Relaxed point defects in Ni3Ir2 (R-3m)

Each is one defect in a periodic cell, named by the atoms that it adds and removes. Nearby atoms may have rearranged, and its site needn't be the most stable one. Unless it was free, the lattice is the bulk crystal's, which may come from another functional.

One interstitial H atom (HIr18Ni27, net moment 29.5 μB), relaxed in r2SCAN with the lattice free:
46
Lattice="3.9475 -6.8358 0.0011 0 -13.6715 0.0023 7.8951 -7.5936 -10.3694" pbc="T T T"
Ir 9.213 -22.031 -8.273
Ir 7.897 -19.753 -8.273
Ir 6.581 -17.474 -8.275
Ir 9.213 -17.475 -8.273
Ir 7.897 -15.195 -8.274
Ir 6.581 -12.917 -8.284
Ir 9.212 -12.918 -8.275
Ir 7.896 -10.639 -8.274
Ir 6.581 -8.36 -8.296
Ni 7.925 -22.807 -6.181
Ni 6.581 -20.481 -6.182
Ni 5.266 -18.234 -6.169
Ni 7.896 -18.234 -6.169
Ni 6.581 -15.956 -6.169
Ni 5.278 -13.669 -6.175
Ni 7.884 -13.669 -6.175
Ni 6.581 -11.414 -6.175
Ni 5.237 -9.135 -6.184
H 6.581 -8.361 -5.197
Ni 6.581 -18.98 -4.217
Ni 5.278 -16.725 -4.217
Ni 3.977 -14.422 -4.209
Ni 6.581 -14.438 -4.223
Ni 5.266 -12.16 -4.223
Ni 3.936 -9.889 -4.218
Ni 6.581 -9.913 -4.21
Ni 5.237 -7.587 -4.211
Ni 3.949 -5.324 -4.224
Ir 5.266 -19.754 -2.118
Ir 3.95 -17.476 -2.117
Ir 2.633 -15.198 -2.097
Ir 5.265 -15.198 -2.118
Ir 3.949 -12.918 -2.119
Ir 2.633 -10.64 -2.109
Ir 5.265 -10.64 -2.119
Ir 3.949 -8.362 -2.119
Ir 2.633 -6.083 -2.118
Ni 3.951 -15.96 -0.009
Ni 2.633 -13.677 -0.011
Ni 1.313 -11.4 -0.011
Ni 3.954 -11.4 -0.011
Ni 2.633 -9.123 -0.012
Ni 1.315 -6.84 -0.014
Ni 3.951 -6.84 -0.014
Ni 2.633 -4.564 -0.012
Ni 1.315 -2.288 -0.011

One Ni vacancy (Ir32Ni47, net moment 56.4 μB), relaxed in r2SCAN:
79
Lattice="10.5257 0 0 -5.2629 9.1156 0 21.0515 12.1541 10.3588" pbc="T T T"
Ni 2.607 0 0
Ni 5.263 0 0
Ni 7.919 0 0
Ni -1.303 2.258 0
Ni 1.303 2.258 0
Ni -2.631 4.558 0
Ni 0 4.551 0.002
Ni 2.631 4.558 0
Ni -1.321 6.84 0.002
Ni 1.321 6.84 0.002
Ni -3.959 6.858 0
Ni 3.959 6.858 0
Ir 3.946 3.799 2.103
Ir 6.579 3.799 2.103
Ir 9.211 3.798 2.103
Ir 11.841 3.798 2.103
Ir 2.631 6.078 2.103
Ir 5.263 6.087 2.088
Ir 7.894 6.078 2.103
Ir 10.526 6.077 2.106
Ir 1.316 8.355 2.103
Ir 3.962 8.365 2.106
Ir 6.563 8.365 2.106
Ir 9.209 8.355 2.103
Ir 0 10.634 2.103
Ir 2.64 10.63 2.088
Ir 5.263 10.617 2.106
Ir 7.886 10.63 2.088
Ni 9.204 5.314 4.208
Ni 11.847 5.314 4.208
Ni 14.475 5.318 4.202
Ni 17.103 5.318 4.202
Ni 7.877 7.606 4.194
Ni 10.526 7.603 4.208
Ni 13.175 7.606 4.194
Ni 15.789 7.59 4.211
Ni 6.584 9.878 4.211
Ni 9.209 9.877 4.202
Ni 11.842 9.877 4.202
Ni 14.467 9.878 4.211
Ni 5.263 12.134 4.194
Ni 7.895 12.153 4.202
Ni 10.526 12.154 4.205
Ni 13.156 12.153 4.202
Ni 11.847 11.391 6.147
Ni 19.73 11.391 6.147
Ni 10.526 13.68 6.147
Ni 13.158 9.117 6.157
Ni 15.789 9.116 6.154
Ni 18.419 9.117 6.157
Ni 21.051 9.136 6.165
Ni 14.472 11.393 6.157
Ni 17.105 11.393 6.157
Ni 13.14 13.663 6.165
Ni 15.789 13.667 6.15
Ni 18.438 13.663 6.165
Ni 9.212 15.952 6.157
Ni 11.84 15.952 6.157
Ni 14.467 15.955 6.15
Ni 17.11 15.955 6.15
Ir 18.429 10.64 8.271
Ir 23.674 10.64 8.271
Ir 26.314 10.636 8.255
Ir 21.051 10.652 8.253
Ir 17.105 12.914 8.256
Ir 19.751 12.905 8.253
Ir 22.352 12.905 8.253
Ir 24.998 12.914 8.256
Ir 15.789 15.193 8.252
Ir 18.42 15.192 8.256
Ir 21.051 15.182 8.271
Ir 23.683 15.192 8.256
Ir 14.474 17.472 8.256
Ir 17.104 17.472 8.256
Ir 19.735 17.471 8.255
Ir 22.368 17.471 8.255
Ni 24.993 14.43 10.356
Ni 27.636 14.43 10.356
Ni 26.314 16.718 10.356

One Ir vacancy (Ir31Ni48, net moment 56.1 μB), relaxed in r2SCAN:
79
Lattice="10.5257 0 0 -5.2629 9.1156 0 21.0515 12.1541 10.3588" pbc="T T T"
Ni 0 0 0
Ni 3.948 2.279 0.001
Ni 6.578 2.279 0.001
Ni -2.602 4.575 0.012
Ni 0 4.578 0.041
Ni 2.602 4.575 0.012
Ni 5.263 4.557 0.001
Ni -1.298 6.826 0.041
Ni 1.298 6.826 0.041
Ni 0 9.082 0.012
Ir 3.944 3.8 2.107
Ir 6.581 3.8 2.107
Ir 9.224 3.822 2.105
Ir 11.828 3.822 2.105
Ir 2.604 6.077 2.105
Ir 5.263 6.078 2.106
Ir 7.922 6.077 2.105
Ir 1.302 8.332 2.105
Ir 9.224 8.332 2.105
Ir 3.945 8.355 2.106
Ir 6.58 8.355 2.106
Ir 0 10.632 2.107
Ir 2.632 10.634 2.106
Ir 5.263 10.637 2.106
Ir 7.894 10.634 2.106
Ni 9.237 5.333 4.161
Ni 11.814 5.333 4.161
Ni 14.469 5.317 4.207
Ni 17.108 5.317 4.207
Ni 7.931 7.575 4.191
Ni 10.526 7.565 4.161
Ni 13.121 7.575 4.191
Ni 15.789 7.595 4.208
Ni 6.58 9.876 4.208
Ni 9.212 9.873 4.207
Ni 11.839 9.873 4.207
Ni 14.472 9.876 4.208
Ni 5.263 12.196 4.191
Ni 7.893 12.157 4.207
Ni 10.526 12.154 4.203
Ni 13.158 12.157 4.207
Ni 21.051 9.099 6.146
Ni 13.172 13.682 6.146
Ni 15.789 13.681 6.144
Ni 18.406 13.682 6.146
Ni 14.48 15.948 6.144
Ni 17.097 15.948 6.144
Ni 13.155 9.11 6.151
Ni 15.789 9.116 6.157
Ni 18.422 9.11 6.151
Ni 11.847 11.391 6.154
Ni 14.476 11.399 6.151
Ni 17.101 11.399 6.151
Ni 19.73 11.391 6.154
Ni 10.526 13.68 6.154
Ni 9.204 15.953 6.151
Ni 11.847 15.953 6.151
Ir 21.051 10.633 8.244
Ir 19.734 12.915 8.244
Ir 22.369 12.915 8.244
Ir 15.789 15.193 8.247
Ir 18.417 10.633 8.257
Ir 23.686 10.633 8.257
Ir 26.314 10.631 8.263
Ir 17.103 12.913 8.258
Ir 25 12.913 8.258
Ir 18.421 15.194 8.258
Ir 21.051 15.197 8.257
Ir 23.682 15.194 8.258
Ir 14.471 17.471 8.258
Ir 17.106 17.471 8.258
Ir 19.739 17.473 8.263
Ir 22.364 17.473 8.263
Ni 19.743 14.436 10.356
Ni 22.36 14.436 10.356
Ni 17.111 18.996 10.356
Ni 24.992 18.996 10.356
Ni 18.419 21.262 10.356
Ni 23.684 21.262 10.356
